Relaxed structures from a DFT study of the Ga vacancy at the threading screw (c-type) dislocation in GaN (P63mc)

They can include metastable forms and reference structures, such as a clean host or a free molecule. Learned potentials proposed many of the starting structures, and made any amorphous part.

The defect in the dipole's cell (Ga335N336, charge -1), relaxed in r2SCAN:
671
Lattice="17.5781 -19.2567 2.5678 20.6375 19.2567 -2.5087 0 0 10.3674" pbc="T T T"
N 15.349 13.312 -1.372
N 16.951 10.546 -1.333
N 23.302 10.56 -1.31
N 24.878 13.331 -1.291
N 20.123 10.56 -1.242
N 18.51 13.334 -1.17
N 21.697 13.33 -1.152
N 23.269 16.096 -0.978
Ga 13.754 8.693 -0.918
Ga 26.522 8.719 -0.908
N 20.081 16.095 -0.92
Ga 15.331 11.465 -0.791
Ga 15.358 5.949 -0.666
Ga 24.954 5.953 -0.718
Ga 16.942 8.711 -0.686
Ga 23.336 8.716 -0.684
Ga 24.915 11.473 -0.739
Ga 20.139 8.718 -0.606
Ga 18.52 11.474 -0.612
Ga 21.72 11.471 -0.597
Ga 18.558 5.963 -0.523
Ga 21.759 5.962 -0.538
Ga 16.895 14.237 -0.545
Ga 23.301 14.222 -0.504
Ga 20.099 14.221 -0.443
Ga 16.977 3.212 -0.342
Ga 20.181 3.217 -0.305
N 4.244 3.232 -0.241
Ga 18.477 16.971 -0.199
Ga 21.677 16.967 -0.205
Ga 12.204 0.463 0.015
Ga 15.402 0.47 -0.019
Ga 18.601 0.471 -0.017
Ga 21.807 0.472 -0.026
N 7.494 3.22 0.061
N 32.807 3.219 0.054
N 9.262 0.386 0.233
Ga 2.625 2.285 0.247
Ga 23.392 -2.269 0.345
Ga 5.824 2.28 0.36
Ga 34.45 2.28 0.439
Ga 13.828 -2.276 0.475
Ga 26.558 -2.252 0.538
N 9.055 5.937 0.5
N 31.225 5.964 0.474
N 29.58 3.148 0.642
Ga 31.254 2.193 0.718
N 10.621 8.691 0.692
N 29.652 8.733 0.723
Ga 24.962 -5.042 0.755
N 8.941 -3.139 0.774
N 10.744 3.207 0.804
N 7.418 -5.919 0.915
Ga 12.239 -5.014 0.903
Ga 10.63 -2.24 0.934
Ga 9.054 2.381 0.871
Ga 7.394 5.022 0.874
Ga 32.868 5.028 0.859
N 28.07 5.951 0.891
N 12.229 5.94 0.967
N 13.794 8.702 1.038
N 26.486 8.727 1.048
Ga 10.643 -7.761 1.136
N 29.011 -0.633 1.074
Ga 8.986 7.767 1.147
Ga 28.067 -5.149 1.185
N 31.339 -3.181 1.163
N 24.923 5.935 1.24
N 15.363 11.487 1.165
N 24.889 11.496 1.217
N 5.799 -3.161 1.318
Ga 29.538 -2.551 1.35
N 26.525 3.118 1.258
Ga 29.702 4.981 1.291
N 15.382 5.925 1.292
N 16.96 8.708 1.27
N 20.139 8.714 1.349
N 23.318 8.716 1.272
N 18.534 11.486 1.343
Ga 29.733 -7.814 1.445
Ga 9.053 -4.98 1.358
N 13.812 3.137 1.43
Ga 10.589 5.019 1.387
N 18.563 5.941 1.433
N 21.747 5.943 1.418
N 21.714 11.484 1.357
N 16.93 14.264 1.409
Ga 7.467 -7.769 1.489
Ga 12.168 7.783 1.533
Ga 28.114 7.783 1.52
N 20.108 14.246 1.511
N 23.288 14.253 1.452
N 34.458 -3.134 1.575
N 16.988 3.168 1.616
N 23.358 3.166 1.565
Ga 13.746 10.545 1.649
Ga 31.298 -5.033 1.707
N 7.16 -0.369 1.667
Ga 28.119 2.11 1.662
N 20.174 3.178 1.653
Ga 26.554 4.999 1.748
Ga 26.514 10.558 1.703
Ga 5.861 -5.031 1.783
N 4.156 -0.392 1.817
N 28.061 0.125 1.799
Ga 15.35 7.788 1.835
Ga 24.938 7.788 1.82
N 18.492 17.007 1.755
N 21.681 17.002 1.751
Ga 7.385 -2.253 1.89
N 1.014 -0.407 1.876
N 15.423 0.397 1.937
N 18.6 0.419 1.941
N 21.779 0.416 1.935
N 24.951 0.367 1.893
Ga 13.763 5.028 1.861
Ga 16.927 10.554 1.895
Ga 23.325 10.554 1.917
Ga 15.305 13.32 1.855
Ga 24.911 13.316 1.935
N 36.065 -0.398 1.967
N 32.873 -0.299 1.969
N 12.256 0.292 1.97
Ga 12.24 2.221 2.048
Ga 23.361 5.04 2.042
Ga 18.544 7.8 1.988
Ga 21.743 7.8 1.983
Ga 20.124 10.556 1.986
Ga 16.964 5.044 2.085
Ga 20.162 5.05 2.139
Ga 18.5 13.313 2.055
Ga 21.707 13.306 2.075
Ga 4.23 -2.282 2.196
N 20.203 -2.327 2.24
Ga 32.837 -2.223 2.213
N 2.619 2.349 2.203
Ga 24.967 2.271 2.2
Ga 23.295 16.057 2.247
N 15.396 -16.019 2.337
N 18.606 -16.023 2.27
N 17.017 -2.332 2.266
N 23.387 -2.343 2.308
Ga 8.804 0.343 2.311
Ga 15.397 2.291 2.305
N 5.804 2.376 2.31
Ga 20.082 16.052 2.304
N 13.836 -2.356 2.427
Ga 18.586 2.301 2.375
Ga 21.779 2.301 2.356
N 34.462 2.37 2.396
N 17.004 -13.282 2.515
N 20.211 -13.289 2.518
N 18.609 -5.068 2.474
N 21.799 -5.075 2.516
N 26.569 -2.428 2.534
N 18.609 -10.546 2.608
N 17.01 -7.805 2.627
N 20.208 -7.811 2.609
N 15.416 -5.073 2.578
Ga 2.593 0.46 2.605
Ga 5.711 0.47 2.591
N 13.797 -13.276 2.668
N 23.423 -13.304 2.693
N 21.812 -10.559 2.682
N 15.406 -10.54 2.688
N 23.402 -7.826 2.744
N 24.981 -5.099 2.714
Ga 13.854 -0.454 2.745
Ga 26.449 -0.544 2.719
Ga 17.019 -0.448 2.685
Ga 20.196 -0.445 2.676
Ga 23.365 -0.448 2.685
Ga 37.65 0.46 2.7
N 31.278 2.461 2.694
Ga 17.007 -16.969 2.83
N 13.809 -7.806 2.793
Ga 34.491 0.466 2.751
N 8.968 2.27 2.828
N 7.423 5.054 2.828
N 32.865 5.134 2.808
N 25.011 -10.576 2.912
N 12.197 -10.529 2.91
N 12.226 -5.084 2.856
N 10.675 -2.418 2.894
N 26.586 -7.837 3.027
Ga 18.616 -3.197 2.963
Ga 21.791 -3.199 2.99
Ga 4.201 3.207 2.986
Ga 15.416 -14.217 3.146
Ga 18.604 -14.221 3.073
N 10.602 -7.764 3.093
N 28.151 -5.104 3.144
Ga 15.445 -3.203 3.059
Ga 29.562 -0.552 3.06
Ga 10.72 -0.532 3.103
Ga 31.505 0.648 3.141
N 9.032 7.758 3.104
Ga 21.789 -14.228 3.154
Ga 17.014 -11.465 3.243
Ga 20.197 -11.47 3.243
Ga 17.025 -5.954 3.197
Ga 20.201 -5.955 3.17
Ga 24.952 -3.22 3.152
N 29.651 5.053 3.245
Ga 15.428 -8.709 3.341
Ga 18.609 -8.71 3.254
Ga 21.787 -8.72 3.317
Ga 23.368 -5.968 3.294
N 8.999 -4.987 3.32
N 29.699 -2.429 3.3
Ga 7.378 3.173 3.274
Ga 32.912 3.272 3.271
N 10.634 4.968 3.349
Ga 13.826 -11.457 3.392
Ga 23.378 -11.483 3.403
N 7.423 -7.752 3.447
N 29.777 -7.799 3.401
Ga 13.849 -5.966 3.379
Ga 12.3 -3.234 3.359
Ga 24.96 -8.737 3.533
N 12.208 7.75 3.491
N 28.069 7.798 3.478
Ga 12.232 -8.698 3.568
Ga 26.518 -5.993 3.602
N 13.783 10.532 3.605
Ga 10.643 -11.47 3.676
Ga 10.647 -5.929 3.721
N 5.829 -4.98 3.742
N 31.344 -4.986 3.664
Ga 28.067 -3.258 3.686
N 28.024 2.221 3.677
N 26.484 5.021 3.707
Ga 8.982 5.918 3.724
Ga 31.291 5.967 3.697
N 26.479 10.566 3.659
N 7.416 -2.173 3.849
Ga 29.681 3.213 3.821
N 13.806 4.987 3.819
N 15.379 7.768 3.791
N 24.899 7.792 3.776
N 15.338 13.337 3.81
Ga 9.054 -8.696 3.892
Ga 28.145 -8.725 3.864
N 18.55 7.787 3.942
N 21.726 7.791 3.938
Ga 10.573 8.693 3.918
Ga 29.697 8.726 3.949
N 16.945 10.554 3.85
N 20.122 10.56 3.941
N 23.302 10.561 3.873
N 24.879 13.331 3.892
Ga 29.716 -5.961 4.03
Ga 9.07 -3.164 3.978
N 12.252 2.18 3.993
Ga 10.573 3.136 3.997
N 16.978 5.014 4.04
N 23.323 5.021 3.998
N 18.512 13.33 4.012
N 21.697 13.33 4.031
Ga 7.465 -5.93 4.141
N 20.152 5.026 4.094
Ga 28.119 5.962 4.123
N 4.234 -2.236 4.152
N 32.873 -2.192 4.174
N 24.91 2.243 4.157
Ga 12.162 5.929 4.194
N 23.269 16.095 4.205
N 15.398 2.251 4.26
N 18.579 2.266 4.331
N 21.755 2.266 4.312
Ga 13.751 8.702 4.264
Ga 26.521 8.722 4.275
N 20.081 16.094 4.262
Ga 31.201 -3.146 4.399
Ga 15.324 11.48 4.388
Ga 24.915 11.474 4.444
Ga 5.879 -3.178 4.542
N 5.841 0.529 4.524
Ga 26.545 3.223 4.47
Ga 15.356 5.952 4.517
Ga 24.946 5.965 4.466
Ga 16.939 8.716 4.497
Ga 23.334 8.719 4.499
N 16.996 -0.484 4.641
N 20.192 -0.48 4.633
N 23.382 -0.486 4.645
N 2.635 0.498 4.558
Ga 21.755 5.966 4.646
Ga 20.138 8.719 4.577
Ga 18.519 11.473 4.571
Ga 21.719 11.471 4.586
Ga 16.9 14.231 4.635
N 13.787 -0.501 4.702
N 26.56 -0.488 4.656
N 34.498 0.512 4.71
N 37.666 0.497 4.654
Ga 13.757 3.2 4.652
Ga 18.556 5.966 4.66
Ga 20.1 14.22 4.74
Ga 23.301 14.222 4.68
N 17.01 -16.91 4.787
Ga 34.43 -3.181 4.776
Ga 28.187 0.549 4.768
Ga 16.974 3.214 4.842
Ga 23.371 3.217 4.792
N 18.607 -3.22 4.918
N 21.813 -3.225 4.947
Ga 7.501 -0.407 4.905
N 4.248 3.234 4.943
Ga 20.175 3.219 4.88
N 18.607 -14.172 5.027
N 15.398 -3.221 5.015
Ga 4.247 -0.453 5.05
Ga 18.479 16.968 4.982
Ga 21.677 16.966 4.978
N 15.413 -14.161 5.1
N 21.801 -14.172 5.107
N 20.211 -5.963 5.125
N 25.033 -3.224 5.117
Ga 1.044 -0.46 5.106
N 10.467 -0.402 5.086
Ga 24.982 0.489 5.128
N 31.381 0.668 5.05
N 17.009 -11.431 5.196
N 20.207 -11.44 5.196
N 18.609 -8.698 5.207
N 17.007 -5.956 5.151
Ga 36.073 -0.458 5.197
Ga 12.204 0.464 5.198
Ga 15.401 0.471 5.165
Ga 18.598 0.472 5.169
Ga 21.792 0.475 5.166
N 7.495 3.221 5.245
N 32.886 3.337 5.221
N 13.812 -11.411 5.345
N 15.406 -8.686 5.294
N 21.81 -8.711 5.271
N 23.415 -5.973 5.252
N 13.795 -5.948 5.335
N 12.168 -3.196 5.323
Ga 32.878 -0.41 5.266
N 23.407 -11.459 5.356
N 9.262 0.386 5.417
Ga 2.63 2.285 5.431
Ga 18.603 -16.047 5.498
N 12.197 -8.682 5.523
N 25.008 -8.733 5.488
Ga 17.017 -2.277 5.495
Ga 20.209 -2.275 5.469
Ga 23.4 -2.268 5.536
Ga 5.826 2.28 5.544
Ga 15.429 -16.039 5.568
N 10.61 -11.438 5.632
N 26.608 -5.975 5.554
Ga 34.466 2.302 5.615
Ga 17.018 -13.289 5.745
Ga 20.195 -13.296 5.747
N 10.585 -5.922 5.681
Ga 18.614 -5.027 5.704
Ga 21.799 -5.028 5.746
N 28.282 -3.162 5.66
Ga 13.829 -2.276 5.659
N 9.055 5.938 5.684
N 31.246 6.005 5.655
Ga 18.609 -10.538 5.839
N 9.013 -8.687 5.849
N 28.195 -8.737 5.82
Ga 20.204 -7.785 5.84
Ga 15.427 -5.028 5.808
Ga 26.588 -2.233 5.785
N 29.618 3.266 5.77
Ga 13.845 -13.265 5.894
Ga 23.376 -13.31 5.92
Ga 15.429 -10.526 5.917
Ga 21.792 -10.547 5.912
Ga 17.021 -7.779 5.857
Ga 24.976 -5.019 5.95
Ga 31.334 2.376 5.915
N 10.62 8.692 5.875
N 29.652 8.747 5.906
Ga 13.831 -7.777 6.022
Ga 23.387 -7.792 5.975
N 29.781 -5.96 5.983
N 8.942 -3.139 5.957
N 10.744 3.208 5.988
Ga 24.976 -10.566 6.14
Ga 12.237 -10.527 6.136
N 7.419 -5.919 6.098
Ga 12.239 -5.014 6.087
Ga 10.631 -2.24 6.117
Ga 9.054 2.38 6.055
Ga 7.395 5.023 6.058
Ga 32.902 5.09 6.056
N 28.066 5.98 6.079
N 12.229 5.94 6.151
N 13.794 8.7 6.221
N 26.481 8.738 6.231
Ga 10.643 -7.761 6.319
Ga 26.561 -7.797 6.255
Ga 28.142 -4.996 6.344
Ga 8.986 7.768 6.33
N 15.37 11.474 6.345
N 31.284 -3.093 6.385
N 26.499 3.18 6.412
N 24.914 5.954 6.422
N 24.887 11.5 6.4
Ga 9.053 -4.98 6.542
N 5.8 -3.161 6.502
Ga 29.721 5.049 6.481
N 15.382 5.923 6.475
N 16.962 8.703 6.453
N 20.139 8.713 6.532
N 23.314 8.722 6.455
N 18.537 11.481 6.527
N 21.713 11.485 6.54
Ga 29.729 -7.787 6.629
N 13.813 3.137 6.614
Ga 10.589 5.019 6.57
N 18.564 5.938 6.617
N 21.746 5.944 6.602
N 16.941 14.254 6.593
N 23.288 14.255 6.635
Ga 7.467 -7.768 6.672
N 34.47 -3.148 6.739
N 28.292 0.386 6.728
N 23.365 3.169 6.75
Ga 12.167 7.783 6.716
Ga 28.111 7.805 6.708
N 20.111 14.246 6.695
N 16.991 3.167 6.8
N 20.179 3.176 6.837
Ga 13.748 10.541 6.83
Ga 31.279 -4.991 6.864
Ga 29.701 -2.117 6.889
N 7.16 -0.369 6.851
Ga 28.175 2.357 6.918
Ga 26.513 10.566 6.888
N 18.506 17.004 6.939
N 21.685 17.003 6.934
Ga 5.861 -5.031 6.966
N 4.155 -0.392 7.001
Ga 13.763 5.027 7.045
Ga 26.543 5.038 6.951
Ga 15.351 7.786 7.019
Ga 24.934 7.801 7.007
Ga 15.323 13.297 7.036
Ga 7.385 -2.253 7.073
N 1.011 -0.408 7.062
N 15.428 0.397 7.121
N 18.612 0.418 7.126
N 21.812 0.416 7.122
N 25.036 0.389 7.085
Ga 16.932 10.546 7.079
Ga 23.324 10.558 7.102
Ga 24.911 13.319 7.119
N 32.883 -0.373 7.212
N 36.053 -0.4 7.157
N 12.258 0.292 7.154
Ga 12.241 2.221 7.232
Ga 23.361 5.045 7.229
Ga 18.546 7.797 7.172
Ga 21.743 7.8 7.167
Ga 20.126 10.554 7.17
Ga 18.508 13.306 7.24
Ga 16.965 5.043 7.269
Ga 20.164 5.049 7.324
Ga 21.709 13.307 7.259
Ga 4.23 -2.282 7.379
N 17.022 -2.33 7.45
N 20.215 -2.325 7.424
Ga 32.871 -2.272 7.41
N 29.439 -0.22 7.423
N 2.617 2.347 7.387
Ga 24.99 2.297 7.399
Ga 23.297 16.059 7.431
N 15.418 -16.006 7.523
N 18.615 -16.019 7.453
N 23.415 -2.33 7.491
Ga 8.804 0.342 7.495
Ga 15.399 2.291 7.489
Ga 21.788 2.302 7.543
N 5.804 2.374 7.494
Ga 20.091 16.052 7.489
N 13.839 -2.354 7.611
Ga 18.59 2.301 7.56
N 34.453 2.354 7.575
N 17.015 -13.274 7.699
N 20.216 -13.285 7.701
N 18.616 -5.064 7.657
N 21.81 -5.066 7.7
N 26.638 -2.344 7.735
N 13.825 -13.236 7.849
N 18.614 -10.541 7.792
N 17.016 -7.798 7.81
N 20.213 -7.805 7.793
N 15.42 -5.069 7.761
Ga 2.59 0.458 7.79
Ga 5.71 0.469 7.775
N 23.425 -13.301 7.877
N 21.815 -10.553 7.866
N 15.418 -10.525 7.87
N 23.409 -7.813 7.929
N 25.002 -5.064 7.901
Ga 13.857 -0.453 7.929
Ga 17.026 -0.447 7.869
Ga 20.217 -0.442 7.861
Ga 23.427 -0.435 7.879
Ga 37.642 0.457 7.884
Ga 31.3 0.56 7.921
N 31.261 2.457 7.872
Ga 17.018 -16.966 8.015
N 13.814 -7.799 7.976
N 12.228 -5.081 8.039
Ga 26.659 -0.397 7.965
Ga 34.471 0.461 7.954
N 8.968 2.269 8.011
N 7.422 5.05 8.011
N 32.867 5.107 8.011
N 25.013 -10.57 8.095
N 12.206 -10.512 8.092
Ga 18.625 -3.193 8.146
N 10.676 -2.417 8.077
N 26.593 -7.827 8.206
Ga 15.449 -3.2 8.242
Ga 21.811 -3.189 8.174
Ga 4.199 3.204 8.169
Ga 15.426 -14.205 8.328
Ga 18.609 -14.218 8.257
Ga 21.792 -14.227 8.337
N 10.603 -7.757 8.276
N 28.187 -5.094 8.29
Ga 24.999 -3.169 8.34
Ga 10.721 -0.531 8.287
N 9.03 7.75 8.288
Ga 17.02 -11.458 8.427
Ga 20.201 -11.467 8.426
Ga 18.614 -8.706 8.437
Ga 17.03 -5.949 8.38
Ga 20.209 -5.949 8.354
N 29.67 5.063 8.442
Ga 15.434 -8.699 8.525
Ga 21.793 -8.712 8.5
Ga 23.386 -5.95 8.478
N 8.999 -4.984 8.503
Ga 12.302 -3.232 8.543
Ga 7.378 3.171 8.458
Ga 32.889 3.226 8.461
N 10.634 4.965 8.532
Ga 23.38 -11.48 8.585
Ga 13.839 -11.433 8.578
N 29.777 -7.799 8.587
N 7.422 -7.746 8.63
Ga 13.852 -5.96 8.563
Ga 24.965 -8.73 8.712
N 12.21 7.743 8.674
N 28.069 7.798 8.665
Ga 12.236 -8.686 8.751
Ga 26.542 -5.977 8.764
N 31.366 -5.028 8.821
N 28.085 2.288 8.789
N 13.79 10.519 8.787
N 26.478 10.566 8.844
Ga 10.651 -11.441 8.86
Ga 10.648 -5.924 8.905
N 5.829 -4.977 8.925
Ga 28.127 -3.268 8.854
N 29.799 -2.312 8.868
N 26.485 5.012 8.905
Ga 8.982 5.912 8.908
Ga 31.299 5.969 8.883
Ga 28.145 -8.724 9.047
N 7.416 -2.171 9.033
Ga 29.69 3.201 9.026
N 13.807 4.984 9.002
N 15.382 7.763 8.975
N 24.899 7.789 8.963
Ga 9.055 -8.686 9.077
N 18.553 7.784 9.126
N 21.727 7.789 9.122
Ga 10.573 8.68 9.103
Ga 29.698 8.724 9.134
Ga 29.726 -5.964 9.217
Ga 9.07 -3.161 9.162
N 12.252 2.179 9.177
Ga 10.573 3.133 9.181
N 16.98 5.013 9.223
N 23.326 5.016 9.183
Ga 7.465 -5.926 9.325
N 4.235 -2.234 9.336
N 20.154 5.024 9.278
Ga 28.122 5.953 9.3
N 32.935 -2.233 9.36
N 15.399 2.25 9.444
N 24.94 2.237 9.35
Ga 12.163 5.925 9.378
Ga 29.433 -0.44 9.547
N 18.583 2.266 9.515
N 21.764 2.267 9.497
Ga 31.325 -3.238 9.598
Ga 26.625 3.155 9.644
Ga 5.88 -3.175 9.726
N 2.627 0.498 9.742
N 5.838 0.529 9.708
N 16.997 -0.483 9.824
N 20.196 -0.478 9.816
N 23.396 -0.483 9.83
N 37.644 0.494 9.839
Ga 13.758 3.199 9.836
N 13.787 -0.501 9.886
N 26.632 -0.539 9.869
N 31.181 0.473 9.898
N 34.44 0.497 9.903
N 17.007 -16.914 9.972
Ga 34.468 -3.198 9.983
Ga 23.395 3.203 9.972
N 18.604 -3.22 10.101
N 21.803 -3.226 10.129
Ga 7.5 -0.405 10.089
N 18.605 -14.175 10.211
N 15.396 -3.222 10.198
Ga 4.243 -0.452 10.233
N 15.412 -14.168 10.283
N 21.798 -14.176 10.29
N 17.004 -5.957 10.334
N 20.205 -5.965 10.308
N 24.994 -3.254 10.295
Ga 1.032 -0.459 10.288
N 10.466 -0.403 10.27
Ga 32.788 -0.443 10.348
Ga 25.074 0.44 10.284
N 17.007 -11.434 10.38
N 20.204 -11.443 10.379
N 18.606 -8.7 10.39
N 23.399 -5.986 10.432
Ga 36.044 -0.461 10.379
N 23.401 -11.469 10.538
N 13.81 -11.419 10.532
N 15.405 -8.689 10.479
N 21.803 -8.717 10.453
N 13.795 -5.948 10.519
N 12.167 -3.196 10.507
Ga 15.418 -16.047 10.746
Ga 18.6 -16.049 10.682
N 24.99 -8.76 10.667
N 12.198 -8.681 10.708
N 26.56 -6.052 10.72
Ga 17.015 -2.276 10.678
Ga 20.205 -2.274 10.65
N 10.615 -11.434 10.817
N 28.096 -3.416 10.78
Ga 17.015 -13.294 10.928
Ga 20.193 -13.299 10.931
N 10.584 -5.923 10.865
Ga 18.612 -5.027 10.887
Ga 21.794 -5.031 10.927
Ga 18.607 -10.54 11.022
N 28.191 -8.753 11.005
N 9.013 -8.687 11.033
Ga 17.019 -7.78 11.041
Ga 20.201 -7.787 11.023
Ga 15.426 -5.028 10.992
Ga 13.843 -13.278 11.081
Ga 23.373 -13.317 11.104
Ga 21.788 -10.552 11.095
Ga 15.428 -10.531 11.103
Ga 13.831 -7.777 11.207
Ga 23.379 -7.803 11.156
N 29.775 -5.987 11.178
Ga 24.967 -10.584 11.324
Ga 12.239 -10.526 11.321
Ga 26.536 -7.846 11.438
